Relaxed point defects in BaSrHfSnO6 (F-43m)

Each is one defect in a periodic cell, named by the atoms that it adds and removes. Nearby atoms may have rearranged, and its site needn't be the most stable one. Unless it was free, the lattice is the bulk crystal's, which may come from another functional.

Sn in place of one O atom (Ba6Hf6O35Sn7Sr6, charge -3, atomic moments summing to 0.6 μB), loosely relaxed in r2SCAN:
60
Lattice="8.2417 4.1208 -4.1208 4.1208 -8.2417 -4.1208 -4.1208 -4.1208 -8.2417" pbc="T T T"
O 5.625 -8.335 -14.659
Sn 6.022 -6.155 -14.439
Sn 8.341 -6.992 -13.774
O 1.897 -9.984 -12.45
Ba 4.228 -8.191 -12.47
Sr 3.931 -4.011 -12.375
O 2.159 -6.495 -12.312
Ba 8.19 -4.075 -12.28
O 5.629 -5.836 -12.224
O 4.115 -2.057 -10.65
Hf 2.468 -10.154 -10.448
O -0.016 -6.06 -10.408
O 2.17 -4.142 -10.424
O 1.83 -8.238 -10.266
O 6.093 -8.247 -10.294
Sn 2.022 -6.208 -10.283
Hf 6.023 -6.092 -10.28
Hf 2.068 -2.006 -10.34
Sn 6.133 -1.971 -10.281
O 7.991 -6.081 -10.204
O 6.03 -4.05 -10.08
O 0.009 -2.378 -10.117
O 8.193 -2.276 -10.106
O 4.003 -6.328 -9.935
Sr 8.24 -4.243 -8.384
Sr -0.023 -4.248 -8.343
O 2.479 -1.943 -8.293
O 6.18 -6.277 -8.179
O -1.867 -6.245 -8.243
O 1.802 -6.049 -8.231
Ba 4.077 -4.081 -8.221
O 5.95 -1.836 -8.187
Ba 8.2 -0.019 -8.245
Sr 4.251 -8.038 -8.076
Sr 4.134 -0.261 -7.291
O 0.206 -2.169 -7.035
O 6.446 -4.156 -6.443
O -1.623 -4.113 -6.439
Sn 6.173 2.006 -6.379
O 2.205 -8.169 -6.295
O 8.167 -1.865 -6.277
Hf 2.005 -6.156 -6.174
Sn 6.201 -6.158 -6.165
O 4.089 -6.024 -6.245
Sn 2.005 -2.099 -6.184
O 1.911 -4.118 -6.15
Hf 6.195 -2.17 -6.095
O 4.09 -2.344 -5.933
O 8.307 1.869 -5.908
O 6.053 -0.229 -5.712
O -0.836 -1.766 -4.601
Ba 4.037 -8.298 -4.293
O 2.044 -6.174 -4.169
O 6.033 2.133 -4.17
O 1.948 -1.946 -4.132
Sr 4.104 -4.179 -4.022
Ba 4.077 0.057 -4
O 2.181 -4.076 -2.25
Hf 2.035 -2.086 -2.067
O 1.908 0.01 -1.979

Sn in place of one Ba atom (Ba5Hf6O36Sn7Sr6, charge +2), loosely relaxed in r2SCAN:
60
Lattice="8.2417 4.1208 -4.1208 4.1208 -8.2417 -4.1208 -4.1208 -4.1208 -8.2417" pbc="T T T"
O 4.141 -10.118 -14.352
Sn 6.236 -6.195 -14.444
O 6.655 -8.292 -14.281
O 1.942 -9.985 -12.405
O 2.213 -6.268 -12.402
O 6.059 -6.126 -12.385
Sr 4.158 -4.247 -12.353
Ba 4.119 -8.243 -12.348
Sn 3.72 -0.402 -11.971
O 4.081 -2.202 -10.775
O 5.547 0.011 -10.843
O -0.003 -6.366 -10.536
Hf 1.999 -10.281 -10.38
O 6.059 -8.278 -10.369
O 8.26 -6.323 -10.403
O 1.954 -4.121 -10.44
Sn 6.162 -2.052 -10.357
Sn 2.055 -6.197 -10.313
Hf 6.175 -6.198 -10.294
O -0.007 -9.976 -10.247
O 4.117 -6.089 -10.21
O 6.254 -4.11 -10.196
Hf 1.979 -2.14 -10.211
O 2.271 -8.254 -10.142
O 8.258 -1.947 -10.081
Ba 0.002 -8.254 -8.256
Sr 4.113 -8.172 -8.267
O 6.321 -6.238 -8.257
Sr -0.049 -4.179 -8.252
Sr 8.118 -4.163 -8.26
O 10.809 -2.717 -8.256
O 5.933 -1.767 -8.32
O 6.288 1.845 -8.276
O -1.717 -6.245 -8.237
O 1.868 -5.965 -8.244
Ba 4.13 -4.142 -8.231
O 2.174 -2.193 -8.213
Sr 4.084 0.03 -8.11
O 1.986 -8.248 -6.512
O 4.142 -6.294 -6.489
O 8.314 -2.279 -6.473
O 6.11 -4.067 -6.365
O -0.056 -2.393 -6.386
O 10.071 0.026 -6.261
Hf 2.125 -6.244 -6.213
Sn 6.163 -6.183 -6.179
Hf 6.196 -2.045 -6.207
Sn 6.2 2.114 -6.179
Sn 2.02 -2.113 -6.12
O 4.129 -1.941 -6.065
O 6.464 0.073 -5.968
O 2.268 -4.179 -5.852
O 8.259 2.581 -5.54
Ba 0.003 -4.117 -4.12
Sr 4.204 -4.096 -4.132
O 1.734 -1.87 -4.056
Ba 4.094 -0.005 -4.138
O 6.051 2.514 -4.086
Hf 2.085 -1.991 -2.005
O 2.379 0.035 -1.943

Sn in place of one Ba atom (Ba5Hf6O36Sn7Sr6, charge +1, atomic moments summing to 0.8 μB), loosely relaxed in r2SCAN:
60
Lattice="8.2417 4.1208 -4.1208 4.1208 -8.2417 -4.1208 -4.1208 -4.1208 -8.2417" pbc="T T T"
O 4.143 -10.11 -14.375
Sn 6.215 -6.177 -14.445
O 6.622 -8.263 -14.322
O 1.962 -10.043 -12.387
O 2.197 -6.28 -12.38
O 6.053 -6.092 -12.385
Sr 4.151 -4.199 -12.395
Ba 4.114 -8.238 -12.345
Sn 3.758 -0.357 -12.021
O 4.102 -2.167 -10.746
O 0.001 -6.386 -10.534
O 1.963 -4.107 -10.459
O 5.818 -0.006 -10.548
Hf 2.026 -10.302 -10.354
O 6.066 -8.259 -10.385
O 8.258 -6.327 -10.42
Sn 2.053 -6.192 -10.308
Hf 6.176 -6.19 -10.298
Sn 6.18 -2.053 -10.334
O 0.004 -10.031 -10.246
O 4.12 -6.068 -10.212
O 6.288 -4.108 -10.179
Hf 1.994 -2.123 -10.237
O 2.284 -8.249 -10.12
O 8.252 -1.935 -10.126
Ba 0.008 -8.243 -8.263
O 6.307 -6.25 -8.252
O 1.855 -5.953 -8.253
O 5.953 -1.857 -8.278
O 6.296 1.876 -8.264
Sr 4.115 -8.204 -8.229
O -1.781 -6.251 -8.245
Sr -0.088 -4.188 -8.209
Ba 4.127 -4.146 -8.224
Sr 8.151 -4.123 -8.247
O 10.54 -2.446 -8.245
O 2.198 -2.154 -8.241
Sr 4.141 0.03 -8.165
O 1.984 -8.239 -6.463
O 4.13 -6.296 -6.455
O -0.019 -2.335 -6.386
O 8.273 -2.269 -6.392
O 6.082 -4.099 -6.319
O 10.105 0.015 -6.276
Hf 2.102 -6.222 -6.193
Sn 6.161 -6.194 -6.172
Hf 6.182 -2.06 -6.189
Sn 6.198 2.094 -6.196
Sn 2.037 -2.092 -6.146
O 4.119 -1.944 -6.066
O 6.388 0.033 -5.982
O 2.26 -4.149 -5.919
O 8.242 2.307 -5.8
Ba 0.002 -4.122 -4.128
Sr 4.169 -4.145 -4.13
O 1.789 -1.873 -4.089
Ba 4.092 -0.015 -4.139
O 6.081 2.492 -4.112
Hf 2.067 -2.014 -2.028
O 2.351 0.02 -1.948

Sn in place of one Sr atom (Ba6Hf6O36Sn7Sr5, charge +2), loosely relaxed in r2SCAN:
60
Lattice="8.2417 4.1208 -4.1208 4.1208 -8.2417 -4.1208 -4.1208 -4.1208 -8.2417" pbc="T T T"
O 6.448 -8.216 -14.414
Sn 6.168 -6.166 -14.416
O 2.04 -10.185 -12.359
Ba 4.117 -8.222 -12.396
O 6.116 -2.06 -12.398
O 6.149 -6.261 -12.346
O 2.11 -6.227 -12.323
Sr 4.117 -4.152 -12.304
Ba 8.221 -4.12 -12.342
O 8.219 -6.531 -10.471
Hf 1.956 -10.376 -10.387
O 0.011 -6.494 -10.448
O 4.131 -5.838 -10.364
O 0.005 -9.987 -10.336
Sn 2.106 -6.168 -10.263
Hf 6.151 -6.156 -10.265
O 6.415 -4.133 -10.282
O 4.121 -2.282 -10.348
Sn 6.164 -2.075 -10.314
Hf 2.068 -2.038 -10.323
O 5.919 0.015 -10.292
O 1.817 -4.092 -10.238
O 9.964 -4.131 -10.208
O 2.591 -8.264 -9.925
O 5.616 -8.272 -9.914
Sn 4.097 -9.091 -8.624
Sr 4.115 -0.078 -8.311
O 1.891 -6.06 -8.244
O 6.349 -6.045 -8.245
Sr 0.067 -4.163 -8.239
Ba 4.142 -4.147 -8.24
Sr 8.209 -4.119 -8.211
O 6.112 -2.009 -8.237
O 2.093 -1.93 -8.222
Ba 8.251 -0.153 -8.23
O 8.233 -2.298 -6.282
O 4.124 -6.326 -6.213
Hf 2.069 -6.226 -6.215
Sn 6.193 -6.185 -6.215
O -0.032 -5.951 -6.232
O 8.268 -5.914 -6.213
Sn 2.122 -2.098 -6.213
Hf 6.189 -2.053 -6.163
O 4.114 -1.746 -6.172
Sn 6.138 2.064 -6.203
O 2.273 -4.115 -6.143
O 5.951 -4.09 -6.127
O -0.004 -2.262 -6.115
O 6.504 0.036 -6.096
O 10.004 0.037 -6.098
Ba 4.086 -8.248 -4.207
Sr 4.096 -4.211 -4.244
O -1.911 -2.028 -4.159
O 1.88 -2.024 -4.15
O 6.243 2.068 -4.155
O 2.108 -6.131 -4.127
Ba 4.148 0.034 -4.091
O -0.006 -1.489 -2.482
Hf 2.137 -2.049 -2.052
O 2.406 0.01 -1.926

Sn in place of one Sr atom (Ba6Hf6O36Sn7Sr5, charge +1, atomic moments summing to 0.8 μB), loosely relaxed in r2SCAN:
60
Lattice="8.2417 4.1208 -4.1208 4.1208 -8.2417 -4.1208 -4.1208 -4.1208 -8.2417" pbc="T T T"
O 6.423 -8.23 -14.391
Sn 6.17 -6.175 -14.425
O 2.08 -10.249 -12.354
Ba 4.119 -8.226 -12.394
O 6.168 -6.221 -12.363
O 6.158 -2.059 -12.379
O 2.091 -6.198 -12.347
Sr 4.113 -4.14 -12.336
Ba 8.242 -4.118 -12.349
O 8.233 -6.473 -10.454
Hf 1.979 -10.347 -10.365
O 0.002 -6.45 -10.434
O 4.13 -5.876 -10.389
O 4.122 -2.266 -10.359
O 0.005 -10.042 -10.348
Sn 2.091 -6.179 -10.283
Hf 6.157 -6.167 -10.284
O 1.831 -4.106 -10.254
O 6.403 -4.125 -10.275
Hf 2.06 -2.055 -10.321
Sn 6.173 -2.072 -10.307
O 5.962 0.018 -10.261
O 10.012 -4.123 -10.195
O 5.792 -8.262 -10.108
O 2.438 -8.248 -10.104
Sn 4.101 -8.91 -8.577
O 2.178 -10.23 -8.264
O 6.315 -6.067 -8.253
Sr 0.057 -4.159 -8.256
Sr 4.108 -0.058 -8.281
O 1.928 -6.07 -8.242
Ba 4.13 -4.154 -8.245
Sr 8.209 -4.122 -8.228
O 2.058 -2.01 -8.232
O 6.135 -2.032 -8.24
Ba 8.249 -0.088 -8.228
O 8.235 -2.275 -6.271
O 4.123 -6.266 -6.15
Hf 2.073 -6.22 -6.21
Sn 6.186 -6.194 -6.214
O -0.02 -5.965 -6.227
O 8.259 -5.949 -6.221
Sn 2.105 -2.082 -6.207
Hf 6.186 -2.06 -6.17
O 4.117 -1.808 -6.203
Sn 6.159 2.065 -6.193
O 2.232 -4.105 -6.12
O 5.984 -4.104 -6.12
O -0.002 -2.163 -6.068
O 6.43 0.015 -6.119
O 10.061 0.02 -6.109
Ba 4.091 -8.256 -4.194
Sr 4.103 -4.191 -4.216
O 2.087 -6.141 -4.122
O 1.922 -1.977 -4.141
Ba 4.122 0.017 -4.107
O 6.202 2.052 -4.139
O -0.006 -1.745 -2.277
Hf 2.098 -2.05 -2.049
O 2.355 0.007 -1.927

N in place of one O atom (Ba6Hf6NO35Sn6Sr6, charge -1), relaxed in r2SCAN:
60
Lattice="8.2417 4.1208 -4.1208 4.1208 -8.2417 -4.1208 -4.1208 -4.1208 -8.2417" pbc="T T T"
O 5.856 -8.288 -14.495
Sn 6.208 -6.214 -14.409
N 8.237 -6.425 -14.272
O 2.031 -10.337 -12.376
O 2.196 -6.14 -12.36
Sr 4.144 -4.187 -12.385
Ba 4.109 -8.267 -12.338
O 5.965 -6.146 -12.331
O 1.87 -8.233 -10.382
O -0.001 -5.986 -10.354
O 8.241 -5.975 -10.377
O 2.329 -4.133 -10.377
O 5.924 -4.123 -10.382
Hf 1.986 -10.334 -10.291
O -1.895 -8.222 -10.349
Sn 2.072 -6.185 -10.297
Hf 6.18 -6.188 -10.3
Hf 2.056 -2.075 -10.307
Sn 6.184 -2.072 -10.303
O 4.118 -1.832 -10.337
O 0.008 -2.383 -10.151
O 8.237 -2.347 -10.161
O 4.13 -6.451 -10.087
Ba -0.006 -8.256 -8.277
Sr 4.094 -8.339 -8.273
O 1.942 -6.15 -8.245
O -1.943 -6.121 -8.243
O 6.325 -6.118 -8.238
Sr -0.021 -4.118 -8.182
Ba 4.122 -4.133 -8.235
Sr 8.249 -4.13 -8.221
O 6.078 -2.073 -8.238
O 2.184 -2.048 -8.246
Sr 4.13 -0.037 -8.247
O 2.308 -8.248 -6.251
O 1.822 -4.136 -6.256
O 5.943 -0.014 -6.256
Hf 2.052 -6.198 -6.185
Sn 6.19 -6.2 -6.184
O 4.119 -5.948 -6.175
O -1.771 -4.149 -6.212
O 6.435 -4.136 -6.223
Sn 2.071 -2.075 -6.179
Hf 6.191 -2.08 -6.174
O 0.031 -1.856 -6.216
O 8.241 -1.862 -6.225
O 2.316 -0.003 -6.235
Sn 6.186 2.051 -6.184
O 4.129 -2.342 -6.007
O 8.239 1.796 -6.003
Ba 4.113 -8.229 -4.119
O 2.085 -6.171 -4.142
Ba 0.013 -4.129 -4.115
O -1.874 -2.019 -4.106
O 1.965 -2.05 -4.118
Ba 4.124 -0.012 -4.125
O 6.053 2.083 -4.13
Sr 4.098 -4.209 -4.049
O 1.787 -0.003 -2.175
Hf 2.054 -2.059 -2.056

N in place of one O atom (Ba6Hf6NO35Sn6Sr6, charge +1, atomic moments summing to 1.4 μB), loosely relaxed in r2SCAN:
60
Lattice="8.2417 4.1208 -4.1208 4.1208 -8.2417 -4.1208 -4.1208 -4.1208 -8.2417" pbc="T T T"
O 4.114 -10.29 -14.372
O 6.231 -8.235 -14.387
Sn 6.078 -6.182 -14.424
N 8.213 -6.173 -14.415
Ba 4.131 -8.238 -12.365
O 6.181 -6.15 -12.368
O 10.246 -6.207 -12.383
O 6.166 -2.079 -12.365
O 1.96 -10.262 -12.342
Sr 4.102 -4.074 -12.328
Ba 8.238 -4.068 -12.309
Hf 2.192 -10.304 -10.302
O 2.004 -8.261 -10.29
O -0.005 -6.166 -10.284
Sn 2.057 -6.191 -10.303
O 4.114 -6.209 -10.291
Hf 6.181 -6.184 -10.304
O 8.234 -6.172 -10.294
O 2.048 -4.125 -10.316
O 6.201 -4.116 -10.265
O 10.274 -4.119 -10.323
Hf 2.061 -2.058 -10.298
O 4.113 -2.104 -10.344
Sn 6.167 -2.05 -10.303
O 6.107 0.021 -10.314
Sr 0.054 -4.186 -8.305
Sr 8.22 -4.158 -8.29
Ba 4.125 -4.13 -8.252
Sr 4.175 -8.182 -8.173
O 6.186 -6.202 -8.236
O 2.029 -6.143 -8.243
O 2.1 -2.075 -8.24
O 10.304 -2.092 -8.236
O 6.143 -2.021 -8.245
Sr 4.123 -0.1 -8.144
Hf 2.064 -6.175 -6.176
O 4.115 -6.232 -6.228
Sn 6.176 -6.179 -6.17
O -0.013 -6.133 -6.188
O 6.142 -4.123 -6.183
O 0.052 -2.081 -6.206
Sn 2.086 -2.061 -6.181
Hf 6.174 -2.058 -6.183
O 8.204 -2.088 -6.196
O 4.128 -2.049 -6.169
O 2.083 -0.001 -6.209
O 6.183 0.004 -6.169
Sn 6.168 2.062 -6.191
O 2.113 -4.12 -6.141
Sr 4.154 -4.012 -4.228
Ba 8.237 4.068 -4.172
Ba 0.007 -4.125 -4.118
O 6.161 -2.091 -4.118
O 2.07 -2.044 -4.123
Ba 4.124 0.012 -4.112
O 6.158 2.08 -4.123
O 2.052 -4.126 -2.075
Hf 2.063 -2.065 -2.067
O -0.012 -2.039 -2.086
O 2.063 0.002 -2.048

N in place of one O atom (Ba6Hf6NO35Sn6Sr6, charge +3, atomic moments summing to 1.5 μB), loosely relaxed in r2SCAN:
60
Lattice="8.2417 4.1208 -4.1208 4.1208 -8.2417 -4.1208 -4.1208 -4.1208 -8.2417" pbc="T T T"
O 6.086 -8.169 -14.533
Sn 6.045 -6.143 -14.39
O 6.231 -4.116 -14.32
Ba 4.165 -8.235 -12.424
O 6.422 -6.311 -12.388
O 10.139 -6.15 -12.429
Sr 4.162 -3.942 -12.423
O 2.318 -10.398 -12.306
O 6.091 -2.024 -12.342
Ba 8.185 -4.073 -12.205
N 0.093 -10.124 -10.512
O 0.717 -8.992 -10.548
O 5.938 -4.152 -10.424
Hf 2.355 -10.509 -10.274
O 4.076 -6.502 -10.341
Hf 6.18 -6.208 -10.297
Sn 2.093 -6.028 -10.311
O 2.289 -4.053 -10.34
O 8.259 -2.231 -10.293
Sn 6.192 -2.101 -10.271
Hf 2.106 -1.992 -10.315
O 0.059 -6.039 -10.118
O 8.236 -5.979 -10.129
O 4.164 -1.79 -10.109
O 2.171 -6.321 -8.281
Sr 0.056 -4.149 -8.333
O 6.081 -6.18 -8.246
Sr 8.239 -4.172 -8.24
Ba 4.158 -4.113 -8.246
O 6.345 -2.167 -8.211
O 1.929 -2.037 -8.25
Ba 8.301 -0.035 -8.162
Sr 4.225 -8.151 -8.099
Sr 4.097 -0.071 -8.087
O 1.9 -4.105 -6.273
O 4.131 -2.168 -6.304
O 2.213 -8.233 -6.179
Hf 2.061 -6.192 -6.182
Sn 6.223 -6.171 -6.164
O -1.761 -4.17 -6.162
O 6.302 -4.124 -6.163
Hf 6.179 -2.067 -6.175
Sn 2.077 -2.03 -6.197
O 2.294 0.002 -6.197
O 6.03 0.007 -6.242
Sn 6.181 2.076 -6.2
O 4.142 -6.048 -6.055
O 8.191 -1.849 -5.932
O 0.055 -1.682 -5.94
Sr 4.001 -3.975 -4.476
O 2.027 -6.098 -4.087
O 5.993 -2.26 -4.051
O 2.229 -2.144 -4.126
Ba 4.138 0.046 -4.123
O 6.365 2.025 -4.132
O 0.023 -2.12 -2.163
O 4.167 2.006 -2.177
Hf 2.105 -2.059 -2.061
O 1.996 0.009 -2.108
Ba 0.015 -0.029 -0.064

N in place of one O atom (Ba6Hf6NO35Sn6Sr6, atomic moments summing to 0.7 μB), relaxed in r2SCAN:
60
Lattice="8.2417 4.1208 -4.1208 4.1208 -8.2417 -4.1208 -4.1208 -4.1208 -8.2417" pbc="T T T"
Sn 6.132 -6.177 -14.419
O 6.351 -8.254 -14.236
O 1.968 -10.145 -12.359
Ba 4.126 -8.241 -12.368
O 2.077 -6.325 -12.362
Ba 8.233 -4.115 -12.35
O 6.193 -2.196 -12.362
O 6.011 -5.993 -12.35
Sr 4.134 -4.112 -12.347
O 6.043 -8.24 -10.405
O -0.006 -6.385 -10.407
O 8.238 -6.372 -10.441
O 1.918 -4.124 -10.411
O 10.151 -4.115 -10.414
O 4.114 -2.248 -10.417
O 6.025 0.014 -10.398
Hf 2.125 -10.3 -10.296
N -0.031 -10.137 -10.282
Sn 2.059 -6.186 -10.298
Hf 6.173 -6.182 -10.304
O 4.115 -6.025 -10.266
Hf 2.055 -2.064 -10.3
Sn 6.174 -2.056 -10.302
O 2.277 -8.245 -10.109
O 6.392 -4.116 -10.109
Ba 12.352 -4.127 -8.253
O 10.264 -2.229 -8.252
Sr 4.147 0.023 -8.26
Sr 4.148 -8.235 -8.214
O 6.206 -6.32 -8.24
O 1.949 -6.011 -8.242
Sr 0.031 -4.13 -8.246
Ba 4.122 -4.125 -8.246
Sr 8.26 -4.131 -8.221
O 2.086 -2.214 -8.244
O 6.071 -1.886 -8.245
O 6.256 1.938 -8.242
O 4.116 -6.377 -6.28
O 6.033 -4.12 -6.276
O 0.032 -2.272 -6.306
O 8.218 -2.263 -6.293
O 10.1 0.017 -6.264
Hf 2.057 -6.18 -6.177
Sn 6.181 -6.186 -6.177
O -0.009 -5.999 -6.203
O 8.237 -6.024 -6.168
Sn 2.076 -2.064 -6.181
Hf 6.173 -2.057 -6.182
O 4.123 -1.894 -6.167
Sn 6.179 2.062 -6.184
O 2.285 -4.124 -5.98
O 6.388 0.002 -5.994
Ba 0.005 -4.13 -4.125
Sr 4.168 -4.113 -4.121
O 1.949 -1.886 -4.123
Ba 4.118 0.002 -4.124
O 6.062 2.23 -4.128
Hf 2.055 -2.064 -2.062
O -0.005 -1.872 -2.033
O 2.266 -0.002 -1.872

N in place of one O atom (Ba6Hf6NO35Sn6Sr6, charge +2, atomic moments summing to 0.7 μB), loosely relaxed in r2SCAN:
60
Lattice="8.2417 4.1208 -4.1208 4.1208 -8.2417 -4.1208 -4.1208 -4.1208 -8.2417" pbc="T T T"
O 6.058 -8.185 -14.533
Sn 6.127 -6.134 -14.41
O 6.214 -4.09 -14.338
Ba 4.173 -8.226 -12.426
O 6.376 -6.289 -12.36
O 10.159 -6.195 -12.391
Sr 4.183 -3.971 -12.439
O 6.072 -2.033 -12.35
O 2.344 -10.399 -12.335
O 1.882 -6.393 -12.289
Ba 8.194 -4.088 -12.242
O 0.681 -9.08 -10.518
N 0.061 -10.306 -10.433
O 2.319 -4.055 -10.355
O 5.934 -4.137 -10.412
Hf 2.266 -10.48 -10.288
O 4.08 -6.497 -10.346
Hf 6.177 -6.195 -10.294
Sn 2.095 -6.025 -10.306
O 8.253 -2.229 -10.344
Sn 6.193 -2.083 -10.277
Hf 2.109 -1.992 -10.316
O 0.059 -6.009 -10.117
O 8.24 -5.967 -10.11
O 4.166 -1.768 -10.09
O 2.187 -6.341 -8.291
Sr 0.028 -4.139 -8.287
O 1.926 -2.041 -8.251
O 6.054 -6.19 -8.24
Ba 4.159 -4.099 -8.237
Sr 8.267 -4.121 -8.224
O 6.352 -2.144 -8.213
O 10.198 -1.999 -8.247
Ba 8.288 -0.015 -8.18
Sr 4.213 -8.163 -8.111
Sr 4.113 -0.024 -8.115
O 1.889 -4.1 -6.284
O 4.136 -2.175 -6.29
O 2.223 -8.228 -6.184
Hf 2.056 -6.185 -6.175
Sn 6.226 -6.166 -6.168
O -1.73 -4.17 -6.204
O 6.327 -4.12 -6.188
Hf 6.196 -2.065 -6.173
Sn 2.063 -2.022 -6.195
O 2.313 0.01 -6.201
O 6.046 0.004 -6.203
Sn 6.189 2.082 -6.189
O 4.139 -6.019 -6.036
O 8.224 -1.865 -5.961
O 0.032 -1.674 -5.948
Sr 4.007 -3.985 -4.398
O 2.234 -2.133 -4.129
Ba 4.14 0.045 -4.123
O 6.392 2.026 -4.131
O 0.026 -2.109 -2.173
O 4.173 1.988 -2.201
Hf 2.098 -2.05 -2.062
O 1.975 0.016 -2.113
Ba 0.025 -0.014 -0.048

One interstitial K atom (Ba6Hf6KO36Sn6Sr6, charge +1), loosely relaxed in r2SCAN:
61
Lattice="8.2417 4.1208 -4.1208 4.1208 -8.2417 -4.1208 -4.1208 -4.1208 -8.2417" pbc="T T T"
O 6.029 -8.243 -14.731
Sn 6.164 -6.243 -14.382
O 8.265 -6.277 -14.315
O 6.16 -4.129 -14.096
O 2.065 -10.342 -12.374
Ba 4.078 -8.259 -12.379
O 6.309 -6.502 -12.354
Sr 4.165 -4.09 -12.386
Ba 8.288 -4.153 -12.159
Sr -0.075 -8.248 -11.228
O 4.136 -6.122 -10.451
O 6.154 -4.13 -10.475
Hf 2.143 -10.355 -10.26
O 2.124 -8.261 -10.279
Sn 2.099 -6.172 -10.297
Hf 6.198 -6.247 -10.326
O 8.265 -6.22 -10.253
Hf 2.067 -2.042 -10.33
Sn 6.214 -2.043 -10.317
O 2.087 -4.125 -10.199
O 4.143 -1.983 -10.208
O 6.222 -0.002 -10.172
O 0.023 -6.14 -10.082
O 10.22 -4.121 -10.096
Ba 4.172 -4.114 -8.481
O 6.204 -6.059 -8.294
Sr 8.165 -4.208 -8.256
Sr 0.068 -4.129 -8.284
O 6.379 -2.18 -8.278
O 2.002 -1.847 -8.291
Sr 4.199 -0.003 -8.27
O 2.084 -10.197 -8.213
Sr 4.097 -8.211 -8.248
O 2.186 -6.358 -8.246
O -2.128 -6.007 -8.234
O 1.961 -4.112 -6.537
O 4.155 -1.86 -6.484
O 4.158 -6.371 -6.335
O 0.037 -6.182 -6.254
O 6.441 -4.126 -6.307
O 6.252 0.005 -6.293
Hf 2.074 -6.197 -6.204
Sn 6.234 -6.214 -6.235
Sn 2.078 -2.035 -6.233
Hf 6.253 -2.018 -6.241
Sn 6.217 2.053 -6.162
O 0.034 -2.08 -6.12
O 8.271 -1.935 -6.038
O 1.949 -0.022 -5.922
K 4.167 -4.08 -5.476
Ba 4.124 -8.189 -4.119
O 2.237 -5.878 -4.11
Ba 0.082 -4.115 -4.133
O 2.325 -2.356 -4.115
O 6.006 -2.13 -4.144
Ba 4.154 -0.048 -4.148
O 6.354 1.858 -4.132
O 0.032 -1.992 -2.171
O 2.095 -0.013 -2.233
O 4.152 1.949 -2.122
Hf 2.036 -1.993 -2.022

One interstitial K atom (Ba6Hf6KO36Sn6Sr6, charge -1), loosely relaxed in r2SCAN:
61
Lattice="8.2417 4.1208 -4.1208 4.1208 -8.2417 -4.1208 -4.1208 -4.1208 -8.2417" pbc="T T T"
Sn 6.142 -6.242 -14.366
O 6.081 -8.286 -14.268
O 8.199 -6.296 -14.133
Ba 4.016 -8.34 -12.438
Sr 4.235 -4.161 -12.435
O 6.05 -6.027 -12.34
O 6.104 -2.337 -12.317
Ba 8.172 -4.164 -12.177
O 1.698 -9.886 -12.052
Sr 0.038 -8.301 -11.319
O 6.177 -8.306 -10.719
O 2.378 -4.185 -10.643
O 10.097 -4.143 -10.393
Hf 6.191 -6.299 -10.308
O 8.241 -6.309 -10.34
Sn 2.096 -6.201 -10.306
O 0.201 -2.503 -10.272
Hf 2.12 -2.098 -10.346
Sn 6.199 -2.011 -10.275
Hf 2.116 -10.385 -10.206
O 4.122 -6.33 -10.245
O 0.012 -6.148 -10.232
O 8.215 -2.125 -10.19
O 4.174 -1.981 -10.247
O 6.227 -4.173 -10.093
O 2.041 -8.241 -9.885
Ba 4.121 -4.159 -8.488
O 6.181 -6.806 -8.382
Sr 8.383 -4.102 -8.356
Sr 4.104 -8.289 -8.261
O 1.902 -5.897 -8.266
Sr 0.071 -4.125 -8.261
O 2.066 -2.342 -8.288
O 6.126 -1.394 -8.309
O 10.385 -2.131 -8.209
Sr 4.042 0.003 -8.247
O 6.212 1.831 -8.166
O 6.429 -3.724 -7.052
O 3.948 -6.578 -6.476
O -1.905 -4.103 -6.548
Sn 6.338 -6.312 -6.33
O 4.151 -1.882 -6.35
Hf 6.236 -1.934 -6.334
Hf 2.043 -6.197 -6.23
Sn 2.094 -2.064 -6.233
O 0.021 -2.017 -6.198
O 10.263 -0.005 -6.185
O 2.029 -4.125 -6.097
O 8.262 -1.935 -6.148
Sn 6.198 2.061 -6.15
O 6.39 0.072 -5.84
K 4.509 -4.273 -5.588
O 6.04 -2.427 -4.154
Ba 4.162 -8.152 -4.147
Ba 0.122 -4.071 -4.118
O 2.087 -1.92 -4.121
Ba 4.231 -0.111 -4.148
O 6.16 2.314 -4.12
O 0.017 -1.907 -2.093
Hf 2.035 -2.011 -2
O 2.182 -0.09 -1.659

One interstitial K atom (Ba6Hf6KO36Sn6Sr6, atomic moments summing to 1 μB), loosely relaxed in r2SCAN:
61
Lattice="8.2417 4.1208 -4.1208 4.1208 -8.2417 -4.1208 -4.1208 -4.1208 -8.2417" pbc="T T T"
O 6.043 -8.237 -14.769
Sn 6.173 -6.239 -14.382
O 8.258 -6.279 -14.347
O 6.174 -4.145 -14.017
O 2.1 -10.392 -12.377
Ba 4.054 -8.232 -12.381
Sr 4.155 -4.114 -12.382
O 6.342 -6.522 -12.349
Ba 8.289 -4.169 -12.16
Sr -0.085 -8.224 -11.234
O 4.124 -6.062 -10.517
O 6.143 -4.126 -10.481
Hf 2.126 -10.355 -10.269
O 2.122 -8.27 -10.324
Sn 2.098 -6.174 -10.28
Hf 6.189 -6.231 -10.33
Sn 6.222 -2.055 -10.29
Hf 2.056 -2.039 -10.347
O 8.262 -6.256 -10.235
O 2.049 -4.12 -10.162
O 4.143 -1.984 -10.18
O 10.213 -4.159 -10.076
O 6.218 -0.009 -10.131
O 5.974 -8.2 -10.017
O 0.047 -6.15 -9.978
Ba 4.163 -4.114 -8.486
O 1.967 -1.765 -8.352
O 2.281 -6.492 -8.261
O 6.175 -6.021 -8.292
Sr 8.179 -4.214 -8.258
Sr 0.002 -4.11 -8.29
O 6.493 -2.224 -8.278
Sr 4.214 0.024 -8.307
O 2.068 -10.198 -8.215
Sr 4.117 -8.259 -8.219
O -2.138 -5.98 -8.18
O 1.883 -4.267 -6.694
O 4.312 -1.763 -6.625
O 4.163 -6.348 -6.284
O 0.034 -6.245 -6.27
O 6.391 -4.119 -6.258
Sn 2.053 -1.997 -6.302
Hf 6.274 -2.012 -6.251
O 6.355 0.018 -6.287
Hf 2.071 -6.219 -6.233
Sn 6.219 -6.194 -6.231
Sn 6.223 2.041 -6.159
O -0.018 -2.079 -6.148
O 8.298 -1.952 -5.999
K 4.043 -3.969 -5.533
Ba 4.123 -0.077 -4.156
Ba 4.113 -8.186 -4.121
O 2.223 -5.864 -4.117
Ba 0.128 -4.091 -4.142
O 5.972 -2.109 -4.133
O 6.377 1.834 -4.134
O 2.397 -2.427 -3.89
O 0.039 -1.958 -2.168
O 2.111 -0.002 -2.218
O 4.141 1.988 -2.182
Hf 2.039 -1.993 -1.966
